Relaxed point defects in GeSnO4 (Pbcn)

Each is one defect in a periodic cell, named by the atoms that it adds and removes. Nearby atoms may have rearranged, and its site needn't be the most stable one. Unless it was free, the lattice is the bulk crystal's, which may come from another functional.

One O vacancy (Ge16O63Sn16, charge +2), loosely relaxed in r2SCAN:
95
Lattice="0 0 -9.673 9.0761 0 -4.8365 0 -11.5428 0" pbc="T T T"
O 8.178 -9.387 -13.993
Ge 8.935 -10.945 -13.408
Sn 8.989 -7.589 -13.379
O 5.632 -9.4 -12.525
O 5.763 -3.639 -12.531
O 5.798 -6.343 -12.431
O 5.646 -0.572 -12.398
O 8.153 -10.854 -11.754
O 7.867 -5.187 -11.779
O 7.893 -7.906 -11.661
O 8.091 -2.096 -11.679
Sn 6.818 -9.557 -10.855
Ge 2.273 -6.547 -10.871
Ge 6.844 -6.522 -10.884
Sn 4.526 -3.804 -10.873
Ge 4.548 -0.777 -10.862
O 1.257 -7.937 -10.055
O 5.804 -7.899 -10.144
O 1.01 -2.143 -10.124
O 5.568 -2.142 -10.126
O 1.03 -10.981 -10.012
O 5.588 -10.957 -10.003
O 1.209 -5.217 -10.005
O 5.776 -5.193 -10.031
O 8.047 -0.553 -9.357
O 3.314 -6.343 -9.328
O 7.861 -6.345 -9.331
O 3.497 -0.578 -9.32
O 3.458 -9.425 -9.19
O 8.05 -9.396 -9.207
O 3.288 -3.638 -9.225
O 7.832 -3.624 -9.246
Ge 4.534 -10.775 -8.459
Sn 4.526 -7.754 -8.498
Sn 9.069 -7.741 -8.455
Ge 2.272 -5.001 -8.462
Ge 6.8 -4.984 -8.481
Sn 2.274 -1.977 -8.476
Sn 6.804 -1.967 -8.484
O 5.547 -9.393 -7.715
O 1.249 -3.632 -7.704
O 5.771 -3.627 -7.719
O 1.219 -6.373 -7.605
O 5.74 -6.356 -7.627
O 5.585 -0.564 -7.586
O 1.061 -0.494 -7.631
O 3.487 -10.953 -6.888
O 8.045 -10.959 -6.91
O 3.299 -5.23 -6.911
O 7.824 -5.196 -6.929
O 3.229 -7.979 -6.837
O 7.833 -7.904 -6.776
O 8.06 -2.152 -6.85
O 3.503 -2.121 -6.806
Sn 6.803 -9.56 -6.081
Ge 6.748 -6.527 -6.081
Sn 4.517 -3.795 -6.071
Sn 9.067 -3.815 -6.064
Ge 2.253 -6.572 -6.047
Sn 0.008 -3.788 -6.046
Ge 0.038 -0.755 -6.049
Ge 4.552 -0.775 -6.035
Sn 2.437 -9.594 -5.823
O 1.23 -7.981 -5.326
O 5.794 -7.922 -5.264
O 1.05 -2.119 -5.302
O 5.548 -2.145 -5.282
O 1.07 -10.931 -5.191
O 5.599 -10.936 -5.172
O 1.215 -5.228 -5.181
O 5.718 -5.197 -5.186
O 7.804 -6.278 -4.553
O 7.955 -0.64 -4.576
O 3.288 -6.406 -4.486
O 3.522 -0.547 -4.476
O 3.288 -3.654 -4.401
O 7.812 -3.631 -4.406
O 3.582 -9.393 -4.242
Ge 0.002 -10.763 -3.631
Ge 4.621 -10.791 -3.575
Sn 4.575 -7.719 -3.566
Ge 2.267 -5.018 -3.631
Ge 6.776 -4.974 -3.641
Sn 2.297 -1.987 -3.635
Sn 6.774 -2.017 -3.621
O 1.036 -9.401 -2.873
O 1.252 -3.643 -2.872
O 1.068 -0.566 -2.785
O 1.222 -6.369 -2.747
O 3.53 -10.97 -2.057
O 3.315 -5.213 -2.079
O 3.531 -2.134 -1.974
O 3.301 -7.918 -1.928
Ge 0.012 -0.811 -1.276
Sn 2.277 -9.588 -1.222

One O vacancy (Ge16O63Sn16, charge +1, atomic moments summing to 0.7 μB), loosely relaxed in r2SCAN:
95
Lattice="0 0 -9.673 9.0761 0 -4.8365 0 -11.5428 0" pbc="T T T"
Ge 9.002 -10.853 -13.362
Sn 9.046 -7.699 -13.324
O 5.594 -9.404 -12.533
O 5.783 -3.641 -12.535
O 5.784 -6.349 -12.432
O 5.624 -0.57 -12.416
O 7.862 -5.193 -11.759
O 8.115 -10.883 -11.739
O 8.079 -2.11 -11.664
O 7.856 -7.914 -11.636
Sn 6.806 -9.56 -10.862
Ge 2.275 -6.544 -10.878
Ge 6.824 -6.53 -10.878
Sn 4.535 -3.8 -10.879
Ge 4.546 -0.774 -10.875
O 1.26 -7.929 -10.095
O 5.786 -7.903 -10.13
O 1.019 -2.14 -10.12
O 5.569 -2.139 -10.127
O 1.044 -10.967 -10.016
O 5.581 -10.958 -10.01
O 1.22 -5.205 -10.013
O 5.771 -5.192 -10.021
O 3.315 -6.342 -9.332
O 7.853 -6.345 -9.327
O 3.497 -0.582 -9.329
O 8.038 -0.566 -9.346
O 3.47 -9.417 -9.198
O 8.047 -9.402 -9.209
O 3.293 -3.634 -9.227
O 7.834 -3.629 -9.235
Ge 4.531 -10.777 -8.463
Ge 9.075 -10.768 -8.463
Sn 4.528 -7.747 -8.482
Sn 9.073 -7.743 -8.459
Ge 2.273 -4.998 -8.464
Ge 6.806 -4.992 -8.468
Sn 2.276 -1.974 -8.468
Sn 6.808 -1.971 -8.475
O 5.55 -9.4 -7.715
O 1.25 -3.628 -7.703
O 5.781 -3.63 -7.71
O 5.756 -6.353 -7.608
O 1.223 -6.347 -7.601
O 5.588 -0.571 -7.595
O 1.061 -0.528 -7.613
O 3.496 -10.968 -6.903
O 8.042 -10.966 -6.91
O 3.311 -5.209 -6.911
O 7.84 -5.195 -6.916
O 3.259 -7.934 -6.831
O 7.834 -7.907 -6.793
O 3.515 -2.133 -6.806
O 8.06 -2.145 -6.826
Sn 6.799 -9.566 -6.076
Ge 6.784 -6.536 -6.059
Sn 4.533 -3.798 -6.058
Ge 2.257 -6.55 -6.05
Sn 0.006 -3.791 -6.046
Ge 0.026 -0.76 -6.045
Ge 4.551 -0.777 -6.042
Sn 2.347 -9.579 -5.946
O 1.225 -7.936 -5.312
O 5.784 -7.915 -5.28
O 1.039 -2.129 -5.295
O 5.562 -2.144 -5.283
O 1.06 -10.954 -5.176
O 5.592 -10.955 -5.179
O 1.221 -5.207 -5.178
O 5.748 -5.198 -5.18
O 3.297 -6.38 -4.492
O 7.839 -6.334 -4.511
O 3.513 -0.567 -4.487
O 8.005 -0.602 -4.525
O 8.085 -9.403 -4.374
O 3.296 -3.645 -4.394
O 7.827 -3.636 -4.394
O 3.544 -9.403 -4.333
Ge 4.582 -10.783 -3.607
Sn 4.558 -7.735 -3.602
Ge 2.271 -5.008 -3.629
Ge 6.802 -4.996 -3.633
Sn 2.286 -1.981 -3.633
Sn 6.794 -1.998 -3.625
O 1.033 -9.403 -2.875
O 1.253 -3.637 -2.868
O 1.227 -6.358 -2.755
O 1.06 -0.573 -2.772
O 3.516 -10.969 -2.072
O 3.319 -5.204 -2.079
O 3.303 -7.913 -1.955
O 3.53 -2.136 -1.977
Sn 2.278 -9.577 -1.225
Sn 0 -3.806 -1.217
Ge 0.011 -0.794 -1.244

One Ge vacancy (Ge15O64Sn16, charge -4), loosely relaxed in r2SCAN:
95
Lattice="0 0 -9.673 9.0761 0 -4.8365 0 -11.5428 0" pbc="T T T"
Ge 6.832 -5.013 -13.292
Sn 6.841 -1.948 -13.313
O 5.522 -9.395 -12.534
O 5.789 -3.64 -12.543
O 5.759 -6.355 -12.431
O 5.543 -0.607 -12.445
O 7.943 -10.988 -11.726
O 7.842 -5.181 -11.719
O 7.835 -7.898 -11.608
O 8.042 -2.149 -11.645
Ge 9.067 -0.659 -11.04
Sn 6.854 -9.608 -10.92
Ge 6.809 -6.557 -10.876
Sn 4.538 -3.783 -10.883
Ge 4.538 -0.766 -10.884
Sn 2.223 -9.609 -10.847
O 1.243 -7.898 -10.16
O 5.79 -7.916 -10.108
O 1.035 -2.151 -10.122
O 5.573 -2.146 -10.121
O 1.137 -10.99 -10.041
O 5.575 -10.965 -10.009
O 1.236 -5.181 -10.047
O 5.756 -5.196 -10.014
O 3.318 -6.355 -9.336
O 7.85 -6.344 -9.319
O 3.535 -0.606 -9.322
O 8.045 -0.59 -9.341
O 3.557 -9.395 -9.233
O 8.054 -9.404 -9.21
O 3.289 -3.64 -9.224
O 7.831 -3.648 -9.225
Ge 4.551 -10.778 -8.461
Sn 0.002 -7.947 -8.465
Ge 2.246 -5.012 -8.475
Ge 6.809 -5 -8.457
Sn 6.857 -1.957 -8.457
Sn 2.237 -1.948 -8.455
Sn 4.552 -7.758 -8.445
O 5.579 -9.411 -7.685
O 1.161 -9.304 -7.672
O 1.234 -3.661 -7.709
O 5.793 -3.63 -7.708
O 1.223 -6.361 -7.62
O 5.761 -6.326 -7.594
O 5.597 -0.596 -7.594
O 1.173 -0.636 -7.524
O 3.534 -10.965 -6.909
O 8.026 -10.957 -6.929
O 3.309 -5.18 -6.917
O 7.855 -5.177 -6.902
O 3.357 -7.865 -6.766
O 7.81 -7.876 -6.847
O 3.54 -2.163 -6.818
O 8.088 -2.131 -6.828
Sn 2.243 -9.579 -6.091
Ge 2.255 -6.541 -6.07
Sn 6.834 -9.581 -6.004
Ge 6.823 -6.541 -6.024
Sn 0.005 -3.751 -6.049
Sn 4.539 -3.793 -6.047
Sn 9.073 -3.752 -6.046
Ge 4.539 -0.782 -6.047
O 5.722 -7.866 -5.326
O 5.537 -2.163 -5.276
O 0.99 -2.131 -5.266
O 1.052 -10.956 -5.166
O 5.544 -10.966 -5.184
O 1.266 -7.875 -5.246
O 1.223 -5.177 -5.191
O 5.769 -5.18 -5.176
O 7.905 -0.636 -4.57
O 7.855 -6.362 -4.474
O 3.316 -6.325 -4.5
O 3.48 -0.595 -4.501
O 3.498 -9.41 -4.41
O 7.918 -9.305 -4.424
O 7.844 -3.662 -4.385
O 3.285 -3.63 -4.386
Ge 0.001 -10.808 -3.629
Ge 4.527 -10.778 -3.634
Sn 0.001 -7.767 -3.628
Sn 4.524 -7.758 -3.648
Ge 2.268 -5 -3.636
Sn 2.221 -1.957 -3.637
O 1.024 -9.404 -2.884
O 1.246 -3.648 -2.869
O 1.228 -6.344 -2.775
O 1.032 -0.591 -2.754
O 3.503 -10.965 -2.085
O 3.322 -5.196 -2.079
O 3.286 -7.917 -1.985
O 3.504 -2.146 -1.973
Ge 2.269 -6.556 -1.218
Ge 0.011 -0.659 -1.054

One Ge vacancy (Ge15O64Sn16, charge -3, atomic moments summing to 0.8 μB), loosely relaxed in r2SCAN:
95
Lattice="0 0 -9.673 9.0761 0 -4.8365 0 -11.5428 0" pbc="T T T"
Ge 6.829 -5.013 -13.294
O 5.549 -9.395 -12.546
O 5.792 -3.64 -12.542
O 5.761 -6.355 -12.433
O 5.569 -0.589 -12.432
O 8.001 -10.939 -11.721
O 7.846 -5.184 -11.725
O 7.831 -7.902 -11.623
O 8.044 -2.136 -11.645
Sn 6.842 -9.595 -10.899
Ge 6.81 -6.55 -10.878
Sn 4.538 -3.783 -10.883
Ge 4.538 -0.765 -10.884
O 1.246 -7.901 -10.144
O 5.788 -7.914 -10.115
O 1.033 -2.135 -10.122
O 5.565 -2.14 -10.116
O 5.571 -10.959 -10.011
O 1.07 -10.936 -10.039
O 1.232 -5.183 -10.043
O 5.757 -5.197 -10.014
O 8.045 -0.584 -9.354
O 3.317 -6.353 -9.336
O 7.848 -6.348 -9.321
O 3.506 -0.587 -9.336
O 3.53 -9.394 -9.223
O 8.054 -9.402 -9.208
O 3.286 -3.639 -9.225
O 7.83 -3.646 -9.227
Ge 4.536 -10.779 -8.462
Sn 0.004 -7.902 -8.464
Sn 4.547 -7.754 -8.453
Ge 2.249 -5.012 -8.474
Ge 6.808 -5 -8.458
Sn 6.85 -1.957 -8.463
Sn 2.239 -1.957 -8.45
O 5.568 -9.408 -7.696
O 1.117 -9.339 -7.657
O 1.233 -3.665 -7.706
O 5.792 -3.632 -7.707
O 1.223 -6.372 -7.619
O 5.762 -6.336 -7.594
O 5.586 -0.593 -7.602
O 1.171 -0.629 -7.537
O 3.527 -10.963 -6.905
O 8.015 -10.961 -6.935
O 3.309 -5.191 -6.917
O 7.856 -5.184 -6.904
O 3.331 -7.887 -6.781
O 7.817 -7.889 -6.837
O 3.539 -2.164 -6.816
O 8.081 -2.13 -6.83
Ge 0.016 -0.676 -6.191
Sn 2.256 -9.585 -6.064
Ge 2.255 -6.543 -6.063
Sn 6.822 -9.587 -6.031
Ge 6.824 -6.544 -6.031
Sn 0.003 -3.753 -6.046
Sn 4.539 -3.797 -6.047
Sn 9.075 -3.754 -6.049
Ge 4.538 -0.786 -6.047
Ge 9.059 -0.678 -5.903
O 1.262 -7.886 -5.255
O 5.75 -7.889 -5.311
O 5.538 -2.164 -5.279
O 0.996 -2.129 -5.265
O 1.062 -10.96 -5.159
O 5.551 -10.964 -5.189
O 1.222 -5.183 -5.19
O 5.77 -5.192 -5.177
O 7.904 -0.631 -4.558
O 7.855 -6.375 -4.474
O 3.316 -6.334 -4.501
O 3.49 -0.593 -4.494
O 3.51 -9.408 -4.398
O 7.97 -9.351 -4.434
O 7.845 -3.667 -4.389
O 3.286 -3.632 -4.387
Ge 0.001 -10.806 -3.629
Ge 4.541 -10.779 -3.632
Sn 0.001 -7.762 -3.628
Sn 4.529 -7.754 -3.641
Ge 2.27 -4.999 -3.636
Sn 2.226 -1.956 -3.632
Sn 6.838 -1.959 -3.644
O 1.023 -9.403 -2.885
O 1.247 -3.645 -2.868
O 1.229 -6.348 -2.773
O 1.033 -0.582 -2.738
O 3.505 -10.957 -2.083
O 3.321 -5.196 -2.08
O 3.29 -7.914 -1.979
O 3.512 -2.14 -1.979
Sn 2.234 -9.594 -1.194
Ge 2.269 -6.549 -1.217

One Sn vacancy (Ge16O64Sn15, charge -4), loosely relaxed in r2SCAN:
95
Lattice="0 0 -9.673 9.0761 0 -4.8365 0 -11.5428 0" pbc="T T T"
Sn 6.81 -1.973 -13.298
O 5.515 -9.42 -12.545
O 5.787 -3.635 -12.547
O 5.741 -6.337 -12.429
O 5.566 -0.586 -12.441
O 8.035 -10.976 -11.743
O 7.813 -5.162 -11.718
O 8.035 -2.144 -11.627
O 7.799 -7.946 -11.544
Sn 2.257 -9.537 -10.859
Sn 6.82 -9.538 -10.911
Ge 6.836 -6.594 -10.901
Sn 4.538 -3.82 -10.885
Ge 4.539 -0.765 -10.885
O 1.278 -7.947 -10.225
O 5.736 -7.902 -10.063
O 1.265 -5.162 -10.05
O 1.043 -2.144 -10.143
O 5.561 -2.142 -10.128
O 1.044 -10.976 -10.026
O 5.605 -10.971 -10.026
O 5.767 -5.199 -10.015
O 3.337 -6.337 -9.341
O 7.855 -6.342 -9.315
O 3.511 -0.587 -9.329
O 8.042 -0.609 -9.341
O 3.563 -9.421 -9.226
O 8.043 -9.444 -9.198
O 3.292 -3.636 -9.223
O 7.833 -3.635 -9.238
Ge 4.568 -10.769 -8.459
Ge 0.001 -10.602 -8.467
Ge 6.804 -5.014 -8.47
Sn 2.267 -1.973 -8.473
Sn 6.825 -1.988 -8.473
Sn 4.528 -7.735 -8.428
Ge 2.233 -5.04 -8.447
O 1.143 -9.479 -7.713
O 5.576 -9.421 -7.666
O 1.241 -3.594 -7.713
O 5.788 -3.62 -7.719
O 1.238 -6.256 -7.564
O 5.78 -6.335 -7.571
O 1.037 -0.613 -7.619
O 5.595 -0.603 -7.61
O 3.514 -10.987 -6.916
O 8.024 -11.001 -6.926
O 7.857 -5.157 -6.939
O 3.35 -5.148 -6.91
O 3.32 -7.896 -6.78
O 7.814 -7.906 -6.849
O 3.519 -2.133 -6.808
O 8.058 -2.15 -6.805
Sn 2.232 -9.559 -6.094
Ge 2.216 -6.531 -6.097
Sn 0.001 -3.814 -6.072
Ge 0.011 -0.767 -6.084
Sn 6.846 -9.56 -6.002
Ge 6.863 -6.531 -6
Sn 4.538 -3.789 -6.048
Ge 4.538 -0.766 -6.049
Ge 9.066 -0.767 -6.012
O 5.758 -7.896 -5.316
O 1.02 -2.15 -5.291
O 5.558 -2.133 -5.289
O 1.053 -11.001 -5.171
O 5.563 -10.987 -5.181
O 1.263 -7.905 -5.248
O 1.221 -5.156 -5.157
O 5.729 -5.148 -5.186
O 3.299 -6.334 -4.525
O 7.839 -6.256 -4.532
O 3.482 -0.602 -4.487
O 8.04 -0.615 -4.477
O 7.935 -9.48 -4.383
O 3.501 -9.421 -4.432
O 3.29 -3.62 -4.377
O 7.837 -3.595 -4.383
Sn 4.548 -7.736 -3.668
Ge 0.001 -10.799 -3.63
Ge 4.51 -10.768 -3.638
Sn 0.002 -7.766 -3.629
Ge 2.274 -5.015 -3.625
Ge 6.845 -5.04 -3.649
Sn 2.253 -1.988 -3.623
O 1.035 -9.444 -2.9
O 1.245 -3.634 -2.859
O 1.224 -6.342 -2.781
O 1.036 -0.61 -2.756
O 3.474 -10.971 -2.071
O 3.31 -5.2 -2.08
O 3.342 -7.902 -2.033
O 3.516 -2.141 -1.968
Ge 2.242 -6.595 -1.194
Sn 0.001 -3.814 -1.188

One Sn vacancy (Ge16O64Sn15, charge -3, atomic moments summing to 0.8 μB), loosely relaxed in r2SCAN:
95
Lattice="0 0 -9.673 9.0761 0 -4.8365 0 -11.5428 0" pbc="T T T"
Sn 6.812 -1.973 -13.302
O 5.528 -9.418 -12.547
O 5.791 -3.636 -12.544
O 5.751 -6.342 -12.433
O 5.572 -0.584 -12.439
O 8.042 -10.962 -11.744
O 7.829 -5.168 -11.724
O 8.039 -2.138 -11.63
O 7.813 -7.948 -11.54
Sn 2.265 -9.547 -10.868
Sn 6.814 -9.545 -10.904
Ge 6.836 -6.584 -10.902
Sn 4.539 -3.818 -10.885
Sn 9.073 -3.804 -10.898
Ge 4.539 -0.768 -10.885
O 1.264 -7.949 -10.237
O 5.74 -7.903 -10.078
O 1.039 -2.139 -10.139
O 5.559 -2.142 -10.126
O 1.036 -10.962 -10.025
O 5.598 -10.97 -10.023
O 1.25 -5.169 -10.044
O 5.769 -5.201 -10.018
O 3.325 -6.344 -9.336
O 7.853 -6.345 -9.316
O 3.506 -0.584 -9.331
O 8.04 -0.603 -9.342
O 3.55 -9.418 -9.222
O 8.041 -9.438 -9.2
O 3.287 -3.636 -9.225
O 7.832 -3.635 -9.231
Ge 4.559 -10.771 -8.46
Ge 0.001 -10.624 -8.466
Ge 2.239 -5.03 -8.452
Ge 6.803 -5.014 -8.467
Sn 2.265 -1.973 -8.469
Sn 6.82 -1.984 -8.471
Sn 4.532 -7.737 -8.436
O 1.14 -9.462 -7.722
O 5.57 -9.418 -7.674
O 1.239 -3.606 -7.708
O 5.788 -3.624 -7.717
O 1.24 -6.286 -7.581
O 5.776 -6.339 -7.576
O 1.039 -0.602 -7.618
O 5.591 -0.598 -7.608
O 3.511 -10.983 -6.914
O 8.025 -10.993 -6.924
O 3.342 -5.159 -6.911
O 7.858 -5.167 -6.927
O 3.316 -7.898 -6.787
O 7.816 -7.909 -6.841
O 3.518 -2.135 -6.808
O 8.057 -2.144 -6.805
Sn 2.242 -9.561 -6.081
Ge 2.227 -6.536 -6.087
Ge 0.013 -0.764 -6.08
Sn 6.836 -9.561 -6.016
Ge 6.852 -6.536 -6.009
Sn 4.538 -3.793 -6.048
Ge 4.539 -0.768 -6.048
Ge 9.065 -0.764 -6.016
O 1.261 -7.909 -5.255
O 5.763 -7.898 -5.309
O 1.02 -2.145 -5.29
O 5.559 -2.135 -5.288
O 1.053 -10.993 -5.172
O 5.567 -10.983 -5.183
O 1.22 -5.168 -5.17
O 5.736 -5.157 -5.185
O 3.301 -6.339 -4.52
O 7.837 -6.284 -4.516
O 3.486 -0.597 -4.488
O 8.039 -0.603 -4.478
O 7.936 -9.464 -4.372
O 3.508 -9.417 -4.423
O 3.289 -3.624 -4.379
O 7.839 -3.605 -4.387
Sn 4.548 -7.737 -3.66
Ge 0.001 -10.794 -3.63
Ge 4.519 -10.77 -3.638
Sn 0 -7.766 -3.63
Ge 2.274 -5.014 -3.629
Ge 6.839 -5.03 -3.644
Sn 2.257 -1.984 -3.625
O 1.038 -9.438 -2.898
O 1.245 -3.635 -2.866
O 1.225 -6.346 -2.781
O 1.037 -0.603 -2.754
O 3.48 -10.97 -2.074
O 3.309 -5.201 -2.079
O 3.337 -7.903 -2.018
O 3.519 -2.142 -1.97
Ge 2.243 -6.583 -1.196
Sn 0.004 -3.805 -1.197

One interstitial O atom (Ge16O65Sn16, charge -2), loosely relaxed in r2SCAN:
97
Lattice="0 0 -9.673 9.0761 0 -4.8365 0 -11.5428 0" pbc="T T T"
Sn 9.07 -7.738 -13.258
Ge 6.853 -4.974 -13.288
Sn 6.813 -1.971 -13.267
Ge 9.055 -10.771 -13.249
O 5.667 -9.508 -12.621
O 5.808 -6.237 -12.479
O 5.798 -3.605 -12.517
O 5.57 -0.608 -12.412
O 8.025 -10.971 -11.706
O 7.857 -5.18 -11.742
O 7.816 -7.889 -11.632
O 8.071 -2.152 -11.625
Sn 4.538 -3.81 -10.885
Ge 4.529 -0.77 -10.864
Sn 6.753 -9.488 -10.801
O 5.207 -7.835 -10.849
Ge 6.733 -6.595 -10.808
Sn 9.073 -3.849 -10.839
O 1.207 -7.917 -10.069
O 1.021 -2.141 -10.099
O 5.546 -2.135 -10.105
O 1.035 -10.979 -9.976
O 5.582 -10.968 -9.976
O 1.22 -5.187 -9.999
O 5.754 -5.197 -9.973
O 8.252 -9.572 -9.355
O 8.073 -6.019 -9.399
O 6.728 -7.879 -9.269
O 3.293 -6.38 -9.348
O 3.478 -0.591 -9.313
O 8.083 -0.629 -9.295
O 3.517 -9.41 -9.233
O 3.297 -3.648 -9.221
O 7.823 -3.55 -9.203
Sn 4.698 -7.745 -8.633
Sn 8.896 -7.746 -8.545
Ge 2.288 -5.033 -8.451
Ge 4.505 -10.777 -8.435
Ge 6.849 -4.963 -8.439
Sn 2.262 -1.999 -8.441
Sn 6.8 -1.952 -8.447
O 1.017 -9.414 -7.664
O 1.26 -3.658 -7.688
O 5.787 -3.605 -7.69
O 5.519 -9.452 -7.639
O 1.247 -6.356 -7.572
O 5.753 -6.272 -7.556
O 1.036 -0.601 -7.595
O 5.56 -0.596 -7.591
O 3.465 -11.001 -6.892
O 8.029 -10.984 -6.899
O 3.332 -7.929 -6.851
O 3.356 -5.206 -6.917
O 7.843 -5.165 -6.866
O 7.829 -7.907 -6.756
O 3.512 -2.158 -6.786
O 8.056 -2.133 -6.781
Sn 2.291 -9.554 -6.01
Sn 6.797 -9.565 -6.011
Ge 2.353 -6.58 -6.038
Ge 6.784 -6.539 -6.012
Sn 4.553 -3.808 -6.03
Ge 0.012 -0.782 -6.029
Ge 4.537 -0.789 -6.032
Ge 9.062 -0.769 -6.011
O 1.26 -7.9 -5.271
O 1.044 -2.177 -5.284
O 5.574 -2.146 -5.273
O 1.158 -11.065 -5.159
O 5.589 -11.005 -5.184
O 5.794 -7.903 -5.215
O 1.347 -5.167 -5.219
O 5.794 -5.154 -5.167
O 3.361 -6.387 -4.456
O 7.884 -6.33 -4.493
O 3.518 -0.619 -4.466
O 8.02 -0.577 -4.464
O 3.551 -9.416 -4.365
O 8.068 -9.409 -4.373
O 7.854 -3.602 -4.376
O 3.336 -3.657 -4.344
Ge 0.077 -10.828 -3.609
Ge 4.549 -10.795 -3.627
Ge 2.278 -5.056 -3.622
Sn 2.277 -2.01 -3.628
Sn 4.597 -7.761 -3.422
O 1.256 -3.652 -2.862
O 0.972 -9.42 -2.834
O 1.137 -6.323 -2.769
O 1.08 -0.611 -2.71
O 3.509 -10.953 -2.054
O 3.009 -7.945 -2.121
O 3.302 -5.228 -2.056
O 3.501 -2.146 -1.947
Sn 2.216 -9.577 -1.199
Ge 2.186 -6.561 -1.218
Sn 0.009 -3.793 -1.205

One interstitial O atom (Ge16O65Sn16, charge -1, atomic moments summing to 0.9 μB), loosely relaxed in r2SCAN:
97
Lattice="0 0 -9.673 9.0761 0 -4.8365 0 -11.5428 0" pbc="T T T"
Ge 9.06 -10.774 -13.265
Sn 9.072 -7.745 -13.271
Ge 6.833 -4.995 -13.282
Sn 6.813 -1.978 -13.272
O 5.629 -9.455 -12.596
O 5.79 -6.304 -12.459
O 5.795 -3.626 -12.515
O 5.588 -0.593 -12.41
O 8.031 -10.964 -11.712
O 7.848 -5.195 -11.731
O 7.79 -7.904 -11.629
O 8.066 -2.146 -11.624
Sn 2.254 -9.574 -10.86
Sn 4.543 -3.802 -10.872
Ge 4.538 -0.773 -10.867
Sn 6.779 -9.536 -10.819
Ge 6.761 -6.571 -10.819
O 5.111 -7.856 -10.697
O 1.23 -7.911 -10.094
O 1.026 -2.139 -10.097
O 5.56 -2.136 -10.105
O 1.043 -10.973 -9.983
O 5.582 -10.963 -9.978
O 1.222 -5.189 -10.006
O 5.763 -5.207 -9.977
O 6.562 -7.925 -9.371
O 8.035 -6.13 -9.36
O 8.226 -9.508 -9.29
O 3.288 -6.36 -9.325
O 3.489 -0.594 -9.317
O 8.073 -0.607 -9.299
O 3.487 -9.428 -9.189
O 3.296 -3.64 -9.216
O 7.832 -3.584 -9.21
Sn 4.609 -7.749 -8.533
Sn 9.026 -7.748 -8.501
Ge 2.274 -5.014 -8.454
Ge 4.511 -10.789 -8.431
Ge 6.847 -4.978 -8.44
Sn 2.269 -1.986 -8.437
Sn 6.813 -1.961 -8.447
O 1.008 -9.407 -7.67
O 1.251 -3.646 -7.692
O 5.798 -3.616 -7.69
O 5.505 -9.453 -7.626
O 1.227 -6.35 -7.578
O 5.756 -6.286 -7.56
O 1.036 -0.591 -7.591
O 5.573 -0.597 -7.585
O 3.466 -11.011 -6.891
O 8.048 -10.976 -6.902
O 3.336 -5.197 -6.916
O 7.858 -5.175 -6.873
O 3.316 -7.915 -6.833
O 7.82 -7.911 -6.815
O 3.519 -2.157 -6.785
O 8.064 -2.133 -6.784
Sn 2.287 -9.567 -6.033
Sn 6.809 -9.578 -6.032
Ge 2.316 -6.556 -6.047
Ge 6.807 -6.537 -6.033
Sn 0.001 -3.827 -6.019
Sn 4.556 -3.81 -6.035
Ge 0.012 -0.778 -6.027
Ge 4.545 -0.789 -6.027
O 1.269 -7.903 -5.28
O 5.801 -7.908 -5.264
O 1.041 -2.163 -5.279
O 5.577 -2.151 -5.271
O 1.133 -11.035 -5.162
O 5.595 -10.996 -5.176
O 1.307 -5.171 -5.201
O 5.788 -5.178 -5.163
O 3.345 -6.362 -4.484
O 7.872 -6.348 -4.49
O 3.52 -0.607 -4.464
O 8.025 -0.579 -4.47
O 3.546 -9.419 -4.391
O 8.065 -9.405 -4.383
O 3.33 -3.647 -4.356
O 7.848 -3.624 -4.368
Ge 0.078 -10.811 -3.606
Ge 4.556 -10.788 -3.623
Sn 4.572 -7.757 -3.58
Ge 2.285 -5.024 -3.621
Sn 2.282 -1.998 -3.625
O 1.258 -3.643 -2.857
O 1.026 -9.415 -2.835
O 1.191 -6.331 -2.763
O 1.082 -0.601 -2.718
O 3.519 -10.951 -2.054
O 3.127 -7.927 -2.093
O 3.314 -5.21 -2.056
O 3.515 -2.144 -1.952
Ge 2.231 -6.548 -1.209
Sn 0.012 -3.789 -1.196
Ge 0 -0.768 -1.178
